Relaxed crystal structures

NiGa7Si8O28 (P1), relaxed in r2SCAN:
{"group": "P1", "cell": {"a": 6.486, "b": 10.529, "c": 8.019, "alpha": 109.39, "beta": 99.11, "gamma": 104.33}, "sites": [["Ni", "1a", 0.9022, 0.8128, 0.2564], ["Ga", "1a", 0.5949, 0.1821, 0.2408], ["Ga", "1a", 0.9108, 0.3176, 0.0582], ["Ga", "1a", 0.5879, 0.6832, 0.4418], ["Ga", "1a", 0.4062, 0.8178, 0.7597], ["Ga", "1a", 0.0943, 0.1829, 0.7422], ["Ga", "1a", 0.4114, 0.3169, 0.5582], ["Ga", "1a", 0.0917, 0.6836, 0.9439], ["Si", "1a", 0.4413, 0.3987, 0.1111], ["Si", "1a", 0.0597, 0.6013, 0.3908], ["Si", "1a", 0.9572, 0.8983, 0.7885], ["Si", "1a", 0.5432, 0.1015, 0.7101], ["Si", "1a", 0.9419, 0.3985, 0.6093], ["Si", "1a", 0.5562, 0.6009, 0.8915], ["Si", "1a", 0.4573, 0.8983, 0.2885], ["Si", "1a", 0.0425, 0.1007, 0.2095], ["O", "1a", 0.001, -0.0001, -0.0007], ["O", "1a", 0.003, 0.4987, 0.499], ["O", "1a", 0.598, 0.7891, 0.2912], ["O", "1a", 0.8986, 0.2088, 0.2081], ["O", "1a", 0.689, 0.2918, 0.4993], ["O", "1a", 0.8108, 0.7081, 0.001], ["O", "1a", 0.4697, 0.4915, 0.3215], ["O", "1a", 0.0292, 0.5085, 0.1799], ["O", "1a", 0.0208, 0.9921, 0.6721], ["O", "1a", 0.4797, 0.0085, 0.8277], ["O", "1a", 0.602, 0.2984, 0.1021], ["O", "1a", 0.8953, 0.6995, 0.3995], ["O", "1a", 0.1971, 0.7987, 0.1959], ["O", "1a", 0.303, 0.1998, 0.3039], ["O", "1a", 0.5014, 0.0015, 0.4992], ["O", "1a", 0.4999, 0.5001, 0.0016], ["O", "1a", 0.1018, 0.7906, 0.791], ["O", "1a", 0.398, 0.2092, 0.7089], ["O", "1a", 0.1891, 0.2911, 1.0006], ["O", "1a", 0.3108, 0.7097, 0.5013], ["O", "1a", 0.9722, 0.4926, 0.8197], ["O", "1a", 0.5277, 0.5078, 0.6814], ["O", "1a", 0.5209, 0.9915, 0.1706], ["O", "1a", 0.9672, 0.0039, 0.3216], ["O", "1a", 0.1007, 0.2967, 0.6003], ["O", "1a", 0.3984, 0.7023, 0.8994], ["O", "1a", 0.6962, 0.7978, 0.6981], ["O", "1a", 0.804, 0.2026, 0.8031]]}

Ga7WSi8O28 (P1), relaxed in r2SCAN:
{"group": "P1", "cell": {"a": 6.502, "b": 10.689, "c": 7.928, "alpha": 110.45, "beta": 99.06, "gamma": 103.94}, "sites": [["W", "1a", 0.9298, 0.8318, 0.3108], ["Ga", "1a", 0.5973, 0.1812, 0.2323], ["Ga", "1a", 0.914, 0.3229, 0.053], ["Ga", "1a", 0.5645, 0.6711, 0.4456], ["Ga", "1a", 0.4064, 0.8218, 0.7738], ["Ga", "1a", 0.0887, 0.1714, 0.7272], ["Ga", "1a", 0.4133, 0.3178, 0.5581], ["Ga", "1a", 0.0815, 0.681, 0.9456], ["Si", "1a", 0.4354, 0.3966, 0.1073], ["Si", "1a", 0.0491, 0.5934, 0.3981], ["Si", "1a", 0.9526, 0.8924, 0.7746], ["Si", "1a", 0.5405, 0.1015, 0.7127], ["Si", "1a", 0.9443, 0.3929, 0.6106], ["Si", "1a", 0.5621, 0.6047, 0.902], ["Si", "1a", 0.4654, 0.9006, 0.2878], ["Si", "1a", 0.05, 0.1111, 0.1954], ["O", "1a", 0.0155, 0.0177, -0.023], ["O", "1a", 0.0194, 0.4875, 0.5], ["O", "1a", 0.6022, 0.7939, 0.3119], ["O", "1a", 0.8994, 0.2142, 0.1982], ["O", "1a", 0.6907, 0.2902, 0.4981], ["O", "1a", 0.8147, 0.7102, 0.0143], ["O", "1a", 0.441, 0.4824, 0.3196], ["O", "1a", 0.0268, 0.5113, 0.1806], ["O", "1a", 0.0065, 0.9699, 0.6307], ["O", "1a", 0.4679, 0.01, 0.8285], ["O", "1a", 0.6022, 0.3014, 0.0991], ["O", "1a", 0.8638, 0.6731, 0.4155], ["O", "1a", 0.2067, 0.8048, 0.2004], ["O", "1a", 0.311, 0.2056, 0.295], ["O", "1a", 0.5026, 0.0054, 0.4986], ["O", "1a", 0.4989, 0.5049, 0.0107], ["O", "1a", 0.0989, 0.7909, 0.7959], ["O", "1a", 0.3951, 0.2069, 0.7074], ["O", "1a", 0.1861, 0.289, 0.9881], ["O", "1a", 0.2978, 0.7085, 0.5087], ["O", "1a", 0.9721, 0.4904, 0.8237], ["O", "1a", 0.5315, 0.5077, 0.687], ["O", "1a", 0.5295, 0.9908, 0.1678], ["O", "1a", 0.9786, 0.0219, 0.3102], ["O", "1a", 0.1023, 0.2927, 0.6002], ["O", "1a", 0.3995, 0.7035, 0.9074], ["O", "1a", 0.69, 0.8012, 0.7038], ["O", "1a", 0.8025, 0.1956, 0.7977]]}

AgGa7Si8O28 (P1), relaxed in r2SCAN:
{"group": "P1", "cell": {"a": 6.468, "b": 10.64, "c": 8.03, "alpha": 109.49, "beta": 98.9, "gamma": 104.26}, "sites": [["Ag", "1a", 0.9415, 0.8392, 0.3197], ["Ga", "1a", 0.5976, 0.1857, 0.2392], ["Ga", "1a", 0.9122, 0.3214, 0.0531], ["Ga", "1a", 0.5776, 0.6762, 0.446], ["Ga", "1a", 0.4054, 0.8176, 0.7656], ["Ga", "1a", 0.0936, 0.1792, 0.7395], ["Ga", "1a", 0.4101, 0.3156, 0.5576], ["Ga", "1a", 0.0788, 0.6807, 0.9437], ["Si", "1a", 0.4411, 0.4005, 0.1058], ["Si", "1a", 0.0595, 0.5927, 0.3914], ["Si", "1a", 0.9545, 0.8951, 0.7901], ["Si", "1a", 0.5427, 0.1014, 0.713], ["Si", "1a", 0.9438, 0.3944, 0.6106], ["Si", "1a", 0.5619, 0.6023, 0.8882], ["Si", "1a", 0.4672, 0.9046, 0.2935], ["Si", "1a", 0.0463, 0.1082, 0.2046], ["O", "1a", 0.0016, -0.0001, -0.0005], ["O", "1a", 0.0107, 0.4896, 0.4967], ["O", "1a", 0.607, 0.7965, 0.3092], ["O", "1a", 0.8997, 0.2128, 0.2014], ["O", "1a", 0.6893, 0.2915, 0.4991], ["O", "1a", 0.8111, 0.7051, -0.0202], ["O", "1a", 0.4575, 0.4889, 0.3151], ["O", "1a", 0.0344, 0.5094, 0.1793], ["O", "1a", 0.0193, 0.9884, 0.6718], ["O", "1a", 0.4783, 0.0073, 0.8275], ["O", "1a", 0.6044, 0.302, 0.1007], ["O", "1a", 0.8805, 0.6799, 0.405], ["O", "1a", 0.2079, 0.802, 0.2027], ["O", "1a", 0.3077, 0.2038, 0.2989], ["O", "1a", 0.4998, 0.0052, 0.5013], ["O", "1a", 0.5033, 0.5019, -0.0005], ["O", "1a", 0.1028, 0.791, 0.7923], ["O", "1a", 0.3978, 0.2081, 0.7097], ["O", "1a", 0.1897, 0.2911, 0.9956], ["O", "1a", 0.3054, 0.7077, 0.5033], ["O", "1a", 0.9768, 0.4887, 0.8199], ["O", "1a", 0.5134, 0.5046, 0.6744], ["O", "1a", 0.5291, 0.996, 0.1753], ["O", "1a", 0.9771, 0.0293, 0.3373], ["O", "1a", 0.0988, 0.2912, 0.5981], ["O", "1a", 0.3975, 0.7022, 0.9031], ["O", "1a", 0.6926, 0.799, 0.6976], ["O", "1a", 0.8039, 0.2004, 0.8015]]}

NiGa7Si8O28 (P1), relaxed in PBE0:
{"group": "P1", "cell": {"a": 6.493, "b": 10.533, "c": 8.061, "alpha": 109.38, "beta": 99.39, "gamma": 104.21}, "sites": [["Ni", "1a", 0.9015, 0.8116, 0.2534], ["Ga", "1a", 0.5946, 0.1839, 0.2429], ["Ga", "1a", 0.9094, 0.3163, 0.0588], ["Ga", "1a", 0.5898, 0.6848, 0.4408], ["Ga", "1a", 0.406, 0.8166, 0.757], ["Ga", "1a", 0.0942, 0.1848, 0.7441], ["Ga", "1a", 0.4099, 0.3161, 0.5588], ["Ga", "1a", 0.0929, 0.6852, 0.9427], ["Si", "1a", 0.4415, 0.3997, 0.1109], ["Si", "1a", 0.0591, 0.601, 0.3902], ["Si", "1a", 0.9576, 0.8995, 0.7888], ["Si", "1a", 0.5426, 0.101, 0.7094], ["Si", "1a", 0.9419, 0.3998, 0.6093], ["Si", "1a", 0.5561, 0.6006, 0.8912], ["Si", "1a", 0.4572, 0.8994, 0.2891], ["Si", "1a", 0.0421, 0.1, 0.2085], ["O", "1a", 0.0009, 0.0004, -0.0011], ["O", "1a", 0.0018, 0.4995, 0.4989], ["O", "1a", 0.6003, 0.7913, 0.2919], ["O", "1a", 0.8969, 0.2074, 0.2071], ["O", "1a", 0.6889, 0.2934, 0.4996], ["O", "1a", 0.8107, 0.7073, 0.0011], ["O", "1a", 0.4729, 0.4937, 0.3199], ["O", "1a", 0.0264, 0.5067, 0.1809], ["O", "1a", 0.0199, 0.9944, 0.6748], ["O", "1a", 0.4803, 0.0068, 0.8244], ["O", "1a", 0.6, 0.2981, 0.1029], ["O", "1a", 0.8981, 0.7012, 0.3976], ["O", "1a", 0.1979, 0.7982, 0.1945], ["O", "1a", 0.3013, 0.2008, 0.3052], ["O", "1a", 0.5011, 0.0014, 0.4993], ["O", "1a", 0.4995, 0.5003, 0.0011], ["O", "1a", 0.1031, 0.7924, 0.7918], ["O", "1a", 0.3966, 0.2081, 0.7077], ["O", "1a", 0.1891, 0.2927, 1.0008], ["O", "1a", 0.3109, 0.7083, 0.5004], ["O", "1a", 0.9744, 0.4948, 0.8182], ["O", "1a", 0.5255, 0.5064, 0.6826], ["O", "1a", 0.5195, 0.9938, 0.174], ["O", "1a", 0.9712, 0.0014, 0.318], ["O", "1a", 0.0988, 0.297, 0.6013], ["O", "1a", 0.4002, 0.703, 0.8981], ["O", "1a", 0.6977, 0.7978, 0.696], ["O", "1a", 0.8024, 0.2032, 0.8045]]}

MnGa7Si8O28 (P1), relaxed in r2SCAN:
{"group": "P1", "cell": {"a": 6.434, "b": 10.599, "c": 8.004, "alpha": 109.66, "beta": 98.54, "gamma": 104.37}, "sites": [["Mn", "1a", 0.9226, 0.8276, 0.289], ["Ga", "1a", 0.5936, 0.183, 0.2388], ["Ga", "1a", 0.9115, 0.3195, 0.0556], ["Ga", "1a", 0.5845, 0.6785, 0.4434], ["Ga", "1a", 0.4068, 0.8178, 0.7639], ["Ga", "1a", 0.0922, 0.1785, 0.7384], ["Ga", "1a", 0.4102, 0.3177, 0.5586], ["Ga", "1a", 0.0819, 0.6819, 0.9447], ["Si", "1a", 0.4404, 0.3991, 0.1078], ["Si", "1a", 0.0593, 0.5969, 0.3915], ["Si", "1a", 0.9576, 0.8967, 0.7844], ["Si", "1a", 0.5421, 0.1012, 0.7126], ["Si", "1a", 0.9424, 0.396, 0.61], ["Si", "1a", 0.5611, 0.6034, 0.8926], ["Si", "1a", 0.4618, 0.9008, 0.2917], ["Si", "1a", 0.0439, 0.1042, 0.203], ["O", "1a", 0.0063, 0.006, -0.0079], ["O", "1a", 0.0074, 0.4941, 0.4984], ["O", "1a", 0.6127, 0.7964, 0.3013], ["O", "1a", 0.8973, 0.2104, 0.2044], ["O", "1a", 0.6881, 0.2909, 0.4991], ["O", "1a", 0.8123, 0.7093, -0.0031], ["O", "1a", 0.4626, 0.4892, 0.3187], ["O", "1a", 0.0338, 0.5088, 0.1794], ["O", "1a", 0.019, 0.9856, 0.6597], ["O", "1a", 0.4762, 0.0082, 0.8294], ["O", "1a", 0.6033, 0.2998, 0.0998], ["O", "1a", 0.889, 0.6905, 0.4009], ["O", "1a", 0.1978, 0.8013, 0.2061], ["O", "1a", 0.3051, 0.2026, 0.3006], ["O", "1a", 0.5015, 0.0017, 0.5018], ["O", "1a", 0.5008, 0.5018, 0.0017], ["O", "1a", 0.1013, 0.7899, 0.7911], ["O", "1a", 0.398, 0.2087, 0.7094], ["O", "1a", 0.1888, 0.2899, 0.9966], ["O", "1a", 0.3095, 0.7089, 0.5022], ["O", "1a", 0.9726, 0.4902, 0.8204], ["O", "1a", 0.523, 0.508, 0.6797], ["O", "1a", 0.5211, 0.9925, 0.1725], ["O", "1a", 0.9736, 0.0103, 0.3178], ["O", "1a", 0.0995, 0.2931, 0.5982], ["O", "1a", 0.3972, 0.7034, 0.9049], ["O", "1a", 0.6946, 0.7988, 0.6981], ["O", "1a", 0.8045, 0.1999, 0.8014]]}

FeGa8Si7O28 (P1), relaxed in r2SCAN:
{"group": "P1", "cell": {"a": 6.459, "b": 10.656, "c": 8.048, "alpha": 109.87, "beta": 98.24, "gamma": 104.22}, "sites": [["Ga", "1a", 0.9063, 0.8177, 0.26], ["Ga", "1a", 0.5892, 0.1802, 0.247], ["Ga", "1a", 0.893, 0.308, 0.0544], ["Ga", "1a", 0.5962, 0.6917, 0.4479], ["Ga", "1a", 0.3953, 0.8171, 0.7556], ["Ga", "1a", 0.0727, 0.1755, 0.7284], ["Ga", "1a", 0.4017, 0.3168, 0.5628], ["Ga", "1a", 0.0794, 0.6821, 0.9377], ["Fe", "1a", 0.4179, 0.3975, 0.1234], ["Si", "1a", 0.0545, 0.597, 0.3902], ["Si", "1a", 0.9505, 0.8994, 0.7911], ["Si", "1a", 0.5233, 0.0982, 0.7087], ["Si", "1a", 0.9327, 0.3992, 0.6112], ["Si", "1a", 0.5428, 0.6057, 0.9001], ["Si", "1a", 0.4488, 0.897, 0.2895], ["Si", "1a", 0.0402, 0.1005, 0.2126], ["O", "1a", -0.0014, -0.0015, 0.0025], ["O", "1a", -0.0061, 0.5015, 0.5051], ["O", "1a", 0.6042, 0.797, 0.2995], ["O", "1a", 0.8924, 0.2051, 0.2113], ["O", "1a", 0.6806, 0.2925, 0.5037], ["O", "1a", 0.8004, 0.706, 0.0036], ["O", "1a", 0.512, 0.4996, 0.3528], ["O", "1a", 0.0355, 0.4964, 0.1849], ["O", "1a", 0.0067, 0.9871, 0.6677], ["O", "1a", 0.4608, 0.0056, 0.8252], ["O", "1a", 0.5947, 0.2867, 0.1023], ["O", "1a", 0.8988, 0.7001, 0.3942], ["O", "1a", 0.1905, 0.7943, 0.1935], ["O", "1a", 0.2985, 0.2046, 0.305], ["O", "1a", 0.4777, -0.0042, 0.4983], ["O", "1a", 0.4568, 0.5218, 0.0223], ["O", "1a", 0.0891, 0.7886, 0.7869], ["O", "1a", 0.381, 0.2061, 0.7065], ["O", "1a", 0.1601, 0.2726, 0.983], ["O", "1a", 0.3071, 0.7041, 0.4979], ["O", "1a", 0.9645, 0.4926, 0.8217], ["O", "1a", 0.5163, 0.5043, 0.6944], ["O", "1a", 0.5161, 0.9913, 0.1765], ["O", "1a", 0.9812, 0.0074, 0.3295], ["O", "1a", 0.0886, 0.2958, 0.5973], ["O", "1a", 0.3902, 0.7092, 0.8993], ["O", "1a", 0.6892, 0.801, 0.7022], ["O", "1a", 0.7833, 0.1972, 0.7959]]}

FeGa8Si7O28 (P1), relaxed in PBE0:
{"group": "P1", "cell": {"a": 6.471, "b": 10.668, "c": 8.092, "alpha": 109.94, "beta": 98.53, "gamma": 104.1}, "sites": [["Ga", "1a", 0.9063, 0.8177, 0.26], ["Ga", "1a", 0.5899, 0.183, 0.2522], ["Ga", "1a", 0.8932, 0.3084, 0.059], ["Ga", "1a", 0.5982, 0.6955, 0.4501], ["Ga", "1a", 0.3958, 0.8178, 0.7563], ["Ga", "1a", 0.0734, 0.1791, 0.7348], ["Ga", "1a", 0.4011, 0.3172, 0.5668], ["Ga", "1a", 0.0817, 0.6855, 0.9396], ["Fe", "1a", 0.4219, 0.4006, 0.1239], ["Si", "1a", 0.0542, 0.5982, 0.3928], ["Si", "1a", 0.9517, 0.9022, 0.7944], ["Si", "1a", 0.524, 0.0994, 0.7111], ["Si", "1a", 0.9339, 0.4017, 0.6138], ["Si", "1a", 0.5435, 0.607, 0.9013], ["Si", "1a", 0.4496, 0.8995, 0.2928], ["Si", "1a", 0.0404, 0.1013, 0.2152], ["O", "1a", -0.0004, 0.0006, 0.0053], ["O", "1a", -0.0056, 0.5029, 0.5071], ["O", "1a", 0.6051, 0.7995, 0.3024], ["O", "1a", 0.8918, 0.2052, 0.2135], ["O", "1a", 0.6815, 0.2956, 0.5071], ["O", "1a", 0.801, 0.7069, 0.0051], ["O", "1a", 0.5124, 0.503, 0.3506], ["O", "1a", 0.0311, 0.497, 0.1884], ["O", "1a", 0.0066, 0.9911, 0.6739], ["O", "1a", 0.4619, 0.0057, 0.8246], ["O", "1a", 0.5947, 0.2889, 0.1082], ["O", "1a", 0.9007, 0.7024, 0.3963], ["O", "1a", 0.1923, 0.7959, 0.1948], ["O", "1a", 0.2977, 0.2059, 0.3103], ["O", "1a", 0.4794, -0.0024, 0.5013], ["O", "1a", 0.459, 0.5236, 0.023], ["O", "1a", 0.0911, 0.792, 0.7907], ["O", "1a", 0.3808, 0.2067, 0.7089], ["O", "1a", 0.1618, 0.2768, 0.9875], ["O", "1a", 0.3075, 0.7044, 0.5002], ["O", "1a", 0.9675, 0.4966, 0.8226], ["O", "1a", 0.5144, 0.5047, 0.6966], ["O", "1a", 0.5157, 0.9946, 0.1824], ["O", "1a", 0.9814, 0.0067, 0.3286], ["O", "1a", 0.0876, 0.2973, 0.602], ["O", "1a", 0.3925, 0.7111, 0.9002], ["O", "1a", 0.6913, 0.8028, 0.7031], ["O", "1a", 0.7826, 0.1994, 0.8013]]}

Ga2Si2O7 (P21/c), relaxed in PBE0:
{"group": "P2_1/c", "cell": {"a": 4.744, "b": 9.419, "c": 5.559, "beta": 102.5}, "sites": [["Ga", "4e", 0.3479, 0.1837, 0.6484], ["Si", "4e", 0.1517, 0.6007, 0.3322], ["O", "2a", 0, 0, 0], ["O", "4e", 0.1038, 0.2077, 0.3106], ["O", "4e", 0.2986, 0.5066, 0.1546], ["O", "4e", 0.404, 0.7022, 0.4988]]}

Ga7MoSi8O28 (P1), relaxed in r2SCAN:
{"group": "P1", "cell": {"a": 6.505, "b": 10.686, "c": 7.932, "alpha": 110.46, "beta": 98.88, "gamma": 104.12}, "sites": [["Mo", "1a", 0.929, 0.8327, 0.3081], ["Ga", "1a", 0.5969, 0.1816, 0.2315], ["Ga", "1a", 0.914, 0.3227, 0.0515], ["Ga", "1a", 0.5682, 0.6726, 0.444], ["Ga", "1a", 0.4067, 0.8215, 0.7719], ["Ga", "1a", 0.0898, 0.1718, 0.7269], ["Ga", "1a", 0.414, 0.3182, 0.5578], ["Ga", "1a", 0.0809, 0.6812, 0.9449], ["Si", "1a", 0.4361, 0.3969, 0.106], ["Si", "1a", 0.0512, 0.5933, 0.3974], ["Si", "1a", 0.9541, 0.8929, 0.7753], ["Si", "1a", 0.5406, 0.1015, 0.7117], ["Si", "1a", 0.9445, 0.393, 0.6103], ["Si", "1a", 0.5618, 0.605, 0.9], ["Si", "1a", 0.4648, 0.9003, 0.2865], ["Si", "1a", 0.049, 0.1115, 0.1962], ["O", "1a", 0.0144, 0.0163, -0.0211], ["O", "1a", 0.0208, 0.488, 0.5001], ["O", "1a", 0.6021, 0.7939, 0.3088], ["O", "1a", 0.8991, 0.2146, 0.1974], ["O", "1a", 0.6911, 0.2902, 0.4971], ["O", "1a", 0.8139, 0.7113, 0.012], ["O", "1a", 0.4436, 0.4837, 0.3183], ["O", "1a", 0.0285, 0.511, 0.18], ["O", "1a", 0.0109, 0.9716, 0.6336], ["O", "1a", 0.4694, 0.0102, 0.8283], ["O", "1a", 0.6023, 0.3015, 0.0979], ["O", "1a", 0.8681, 0.6743, 0.414], ["O", "1a", 0.2069, 0.803, 0.1995], ["O", "1a", 0.3104, 0.2057, 0.2951], ["O", "1a", 0.4992, 0.0041, 0.4975], ["O", "1a", 0.4991, 0.5046, 0.0081], ["O", "1a", 0.0995, 0.7908, 0.7951], ["O", "1a", 0.3964, 0.2074, 0.707], ["O", "1a", 0.1866, 0.2889, 0.9879], ["O", "1a", 0.2996, 0.7091, 0.507], ["O", "1a", 0.9708, 0.4904, 0.823], ["O", "1a", 0.5322, 0.5082, 0.6852], ["O", "1a", 0.5279, 0.9912, 0.1671], ["O", "1a", 0.9751, 0.0237, 0.3127], ["O", "1a", 0.1033, 0.2935, 0.6007], ["O", "1a", 0.399, 0.7033, 0.9053], ["O", "1a", 0.6912, 0.8014, 0.7019], ["O", "1a", 0.803, 0.1955, 0.7961]]}

CoGa7Si8O28 (P1), relaxed in r2SCAN:
{"group": "P1", "cell": {"a": 6.48, "b": 10.544, "c": 8.012, "alpha": 109.36, "beta": 99.01, "gamma": 104.41}, "sites": [["Co", "1a", 0.9117, 0.8213, 0.2629], ["Ga", "1a", 0.5944, 0.1826, 0.2403], ["Ga", "1a", 0.9101, 0.3194, 0.0566], ["Ga", "1a", 0.589, 0.682, 0.4418], ["Ga", "1a", 0.4063, 0.8171, 0.7593], ["Ga", "1a", 0.0944, 0.1827, 0.742], ["Ga", "1a", 0.4122, 0.3177, 0.5589], ["Ga", "1a", 0.0885, 0.6824, 0.9427], ["Si", "1a", 0.4408, 0.3991, 0.1103], ["Si", "1a", 0.0584, 0.6013, 0.3912], ["Si", "1a", 0.9571, 0.8978, 0.7872], ["Si", "1a", 0.5425, 0.101, 0.7105], ["Si", "1a", 0.9423, 0.3979, 0.609], ["Si", "1a", 0.5591, 0.6021, 0.892], ["Si", "1a", 0.4589, 0.8978, 0.2894], ["Si", "1a", 0.0433, 0.1036, 0.2067], ["O", "1a", 0.0011, 0.0007, -0.0019], ["O", "1a", 0.0034, 0.4978, 0.4986], ["O", "1a", 0.6004, 0.7898, 0.2929], ["O", "1a", 0.8983, 0.2101, 0.2069], ["O", "1a", 0.6889, 0.2913, 0.499], ["O", "1a", 0.8126, 0.7082, 0.0008], ["O", "1a", 0.4681, 0.4907, 0.3208], ["O", "1a", 0.0294, 0.5094, 0.1798], ["O", "1a", 0.0204, 0.9915, 0.67], ["O", "1a", 0.479, 0.0082, 0.8284], ["O", "1a", 0.6015, 0.2986, 0.1011], ["O", "1a", 0.8944, 0.699, 0.4008], ["O", "1a", 0.1984, 0.7988, 0.1959], ["O", "1a", 0.3039, 0.2004, 0.3029], ["O", "1a", 0.5, 0.0005, 0.4997], ["O", "1a", 0.4994, 0.5002, 0.0008], ["O", "1a", 0.1021, 0.7908, 0.7912], ["O", "1a", 0.398, 0.2088, 0.7086], ["O", "1a", 0.1884, 0.291, 1.0001], ["O", "1a", 0.3105, 0.7092, 0.5009], ["O", "1a", 0.9727, 0.4912, 0.8196], ["O", "1a", 0.5287, 0.5081, 0.6812], ["O", "1a", 0.5266, 0.9925, 0.1738], ["O", "1a", 0.9769, 0.0079, 0.3241], ["O", "1a", 0.1009, 0.296, 0.5993], ["O", "1a", 0.3988, 0.7023, 0.8997], ["O", "1a", 0.696, 0.7981, 0.698], ["O", "1a", 0.8036, 0.2019, 0.8024]]}

CuGa7Si8O28 (P1), relaxed in r2SCAN:
{"group": "P1", "cell": {"a": 6.447, "b": 10.581, "c": 8.014, "alpha": 109.69, "beta": 98.67, "gamma": 104.38}, "sites": [["Cu", "1a", 0.9097, 0.8172, 0.2657], ["Ga", "1a", 0.5937, 0.1826, 0.2393], ["Ga", "1a", 0.9105, 0.3192, 0.057], ["Ga", "1a", 0.5891, 0.6806, 0.4414], ["Ga", "1a", 0.4068, 0.8175, 0.76], ["Ga", "1a", 0.093, 0.1805, 0.7405], ["Ga", "1a", 0.4118, 0.3176, 0.5592], ["Ga", "1a", 0.0891, 0.683, 0.9441], ["Si", "1a", 0.4397, 0.3989, 0.1113], ["Si", "1a", 0.0589, 0.5993, 0.3909], ["Si", "1a", 0.9573, 0.8973, 0.7867], ["Si", "1a", 0.5426, 0.1011, 0.7111], ["Si", "1a", 0.9433, 0.3974, 0.6089], ["Si", "1a", 0.5577, 0.6026, 0.8954], ["Si", "1a", 0.4603, 0.8997, 0.2897], ["Si", "1a", 0.0426, 0.1032, 0.2064], ["O", "1a", 0.0027, 0.0019, -0.0033], ["O", "1a", 0.0097, 0.4956, 0.498], ["O", "1a", 0.6038, 0.7908, 0.2923], ["O", "1a", 0.8974, 0.2102, 0.2057], ["O", "1a", 0.6891, 0.2919, 0.4989], ["O", "1a", 0.8125, 0.7101, 0.0004], ["O", "1a", 0.4635, 0.4895, 0.322], ["O", "1a", 0.0311, 0.5091, 0.1788], ["O", "1a", 0.0203, 0.9895, 0.6681], ["O", "1a", 0.4782, 0.0083, 0.8281], ["O", "1a", 0.602, 0.2994, 0.1013], ["O", "1a", 0.8899, 0.6931, 0.4017], ["O", "1a", 0.1977, 0.7988, 0.1998], ["O", "1a", 0.304, 0.2018, 0.3026], ["O", "1a", 0.5034, 0.0013, 0.5003], ["O", "1a", 0.4998, 0.5024, 0.0055], ["O", "1a", 0.1017, 0.79, 0.7911], ["O", "1a", 0.398, 0.2087, 0.7088], ["O", "1a", 0.1883, 0.2902, 0.9988], ["O", "1a", 0.3108, 0.7097, 0.5004], ["O", "1a", 0.9726, 0.492, 0.8193], ["O", "1a", 0.5277, 0.5082, 0.6845], ["O", "1a", 0.521, 0.9921, 0.1713], ["O", "1a", 0.9708, 0.008, 0.3201], ["O", "1a", 0.1006, 0.2945, 0.5992], ["O", "1a", 0.3979, 0.7033, 0.9025], ["O", "1a", 0.6951, 0.7977, 0.6983], ["O", "1a", 0.8042, 0.2019, 0.8021]]}

CuGa7Si8O28 (P1), no spin, relaxed in r2SCAN:
{"group": "P1", "cell": {"a": 6.404, "b": 10.572, "c": 8.016, "alpha": 109.4, "beta": 98.34, "gamma": 104.37}, "sites": [["Cu", "1a", 0.925, 0.8287, 0.2972], ["Ga", "1a", 0.5933, 0.1829, 0.2397], ["Ga", "1a", 0.9123, 0.3191, 0.0564], ["Ga", "1a", 0.5861, 0.6779, 0.4437], ["Ga", "1a", 0.406, 0.8165, 0.763], ["Ga", "1a", 0.0924, 0.1794, 0.7404], ["Ga", "1a", 0.4083, 0.3174, 0.5575], ["Ga", "1a", 0.0799, 0.6813, 0.9462], ["Si", "1a", 0.4411, 0.3992, 0.1081], ["Si", "1a", 0.0619, 0.5972, 0.3873], ["Si", "1a", 0.9565, 0.8953, 0.7865], ["Si", "1a", 0.5433, 0.1018, 0.7138], ["Si", "1a", 0.9418, 0.3961, 0.6077], ["Si", "1a", 0.5618, 0.6033, 0.8917], ["Si", "1a", 0.4635, 0.9027, 0.2949], ["Si", "1a", 0.0422, 0.1004, 0.2036], ["O", "1a", 0.0025, -0.0003, -0.0044], ["O", "1a", 0.0039, 0.4937, 0.4935], ["O", "1a", 0.6154, 0.7965, 0.3016], ["O", "1a", 0.8971, 0.2081, 0.2045], ["O", "1a", 0.6867, 0.2915, 0.4983], ["O", "1a", 0.812, 0.7078, -0.011], ["O", "1a", 0.4636, 0.4885, 0.3186], ["O", "1a", 0.0373, 0.509, 0.1766], ["O", "1a", 0.0203, 0.9881, 0.6675], ["O", "1a", 0.4779, 0.0074, 0.8293], ["O", "1a", 0.605, 0.2998, 0.1007], ["O", "1a", 0.8889, 0.6906, 0.3966], ["O", "1a", 0.1972, 0.8022, 0.2115], ["O", "1a", 0.3033, 0.2002, 0.3004], ["O", "1a", 0.5074, 0.004, 0.5039], ["O", "1a", 0.5015, 0.5013, 0.0013], ["O", "1a", 0.101, 0.7878, 0.7882], ["O", "1a", 0.3982, 0.2092, 0.7101], ["O", "1a", 0.1897, 0.2889, 0.9981], ["O", "1a", 0.3108, 0.7088, 0.5006], ["O", "1a", 0.975, 0.4893, 0.8173], ["O", "1a", 0.5161, 0.5073, 0.6783], ["O", "1a", 0.5207, 0.9924, 0.1728], ["O", "1a", 0.9743, 0.0093, 0.3248], ["O", "1a", 0.0963, 0.2906, 0.594], ["O", "1a", 0.3963, 0.7037, 0.9072], ["O", "1a", 0.6935, 0.797, 0.6967], ["O", "1a", 0.8055, 0.2016, 0.8032]]}
